Relaxed surfaces of Mo2B2Ge (Pmmn)

Miller indices refer to the conventional cell with roughly a = 3.1 Å, b = 3.2 Å, c = 11.2 Å. A slab's termination, or an adsorbate's site, needn't be the most stable one. Unless it was free, the lattice is the bulk crystal's, which may come from another functional.

A (001) slab (4 B, 2 Ge and 4 Mo atoms), relaxed in RPBE with the first 5 atoms held:
10
Lattice="3.0671 0 0 0 3.146 0 0 0 25.0957" pbc="T T F"
Ge 0.767 2.36 6.002
Mo 2.3 0.787 7.941
B 0.767 2.36 8.629
B 2.3 2.36 9.639
Mo 0.767 0.787 10.412
Mo 2.3 2.36 12.181
B 0.767 0.787 12.957
B 2.3 0.787 13.965
Mo 0.767 2.36 14.653
Ge 2.3 0.787 16.592

A (001) slab with CO added as an adsorbate (16 B, 1 C, 8 Ge, 16 Mo and 1 O atoms), relaxed in RPBE with the first 20 atoms held:
42
Lattice="0 6.292 0 -6.1343 -3.146 0 0 0 25.0957" pbc="T T F"
Ge -5.367 -0.787 6.002
Ge -2.3 -0.787 6.002
Ge -5.367 2.36 6.002
Ge -2.3 2.36 6.002
Mo -3.834 0.787 7.941
Mo -0.767 0.787 7.941
Mo -3.834 3.933 7.941
Mo -0.767 3.933 7.941
B -5.367 -0.787 8.629
B -2.3 -0.787 8.629
B -5.367 2.36 8.629
B -2.3 2.36 8.629
B -3.834 -0.787 9.639
B -3.834 2.36 9.639
B -0.767 2.36 9.639
B -0.767 5.506 9.639
Mo -5.367 -2.36 10.412
Mo -5.367 0.787 10.412
Mo -2.3 0.787 10.412
Mo -2.3 3.933 10.412
Mo -3.834 -0.785 12.186
Mo -3.834 2.361 12.186
Mo -0.766 2.361 12.186
Mo -0.767 5.507 12.186
B -5.367 -2.359 12.96
B -5.367 0.788 12.961
B -2.3 0.788 12.96
B -2.3 3.934 12.96
B -3.834 0.788 13.968
B -0.767 0.787 13.967
B -3.834 3.933 13.967
B -0.767 3.934 13.968
Mo -5.367 -0.786 14.659
Mo -2.3 -0.786 14.658
Mo -5.367 2.361 14.66
Mo -2.3 2.36 14.658
Ge -3.832 0.788 16.601
Ge -0.769 0.786 16.6
Ge -3.832 3.932 16.6
Ge -0.768 3.934 16.601
O -5.305 -1.073 21.28
C -5.327 -2.209 21.369

A (001) slab (16 B, 8 Ge and 16 Mo atoms), relaxed in RPBE with the first 20 atoms held:
40
Lattice="0 6.292 0 -6.1343 -3.146 0 0 0 25.0957" pbc="T T F"
Ge -5.367 -0.787 6.002
Ge -2.3 -0.787 6.002
Ge -5.367 2.36 6.002
Ge -2.3 2.36 6.002
Mo -3.834 0.787 7.941
Mo -0.767 0.787 7.941
Mo -3.834 3.933 7.941
Mo -0.767 3.933 7.941
B -5.367 -0.787 8.629
B -2.3 -0.787 8.629
B -5.367 2.36 8.629
B -2.3 2.36 8.629
B -3.834 -0.787 9.639
B -3.834 2.36 9.639
B -0.767 2.36 9.639
B -0.767 5.506 9.639
Mo -5.367 -2.36 10.412
Mo -5.367 0.787 10.412
Mo -2.3 0.787 10.412
Mo -2.3 3.933 10.412
Mo -3.834 -0.785 12.186
Mo -3.834 2.361 12.186
Mo -0.766 2.361 12.186
Mo -0.767 5.507 12.186
B -5.367 -2.359 12.96
B -5.367 0.788 12.961
B -2.3 0.788 12.96
B -2.3 3.934 12.96
B -3.834 0.788 13.968
B -0.767 0.787 13.967
B -3.834 3.933 13.967
B -0.767 3.934 13.968
Mo -5.367 -0.786 14.659
Mo -2.301 -0.786 14.658
Mo -5.367 2.361 14.66
Mo -2.3 2.36 14.658
Ge -3.832 0.788 16.601
Ge -0.769 0.786 16.6
Ge -3.832 3.932 16.6
Ge -0.768 3.934 16.601
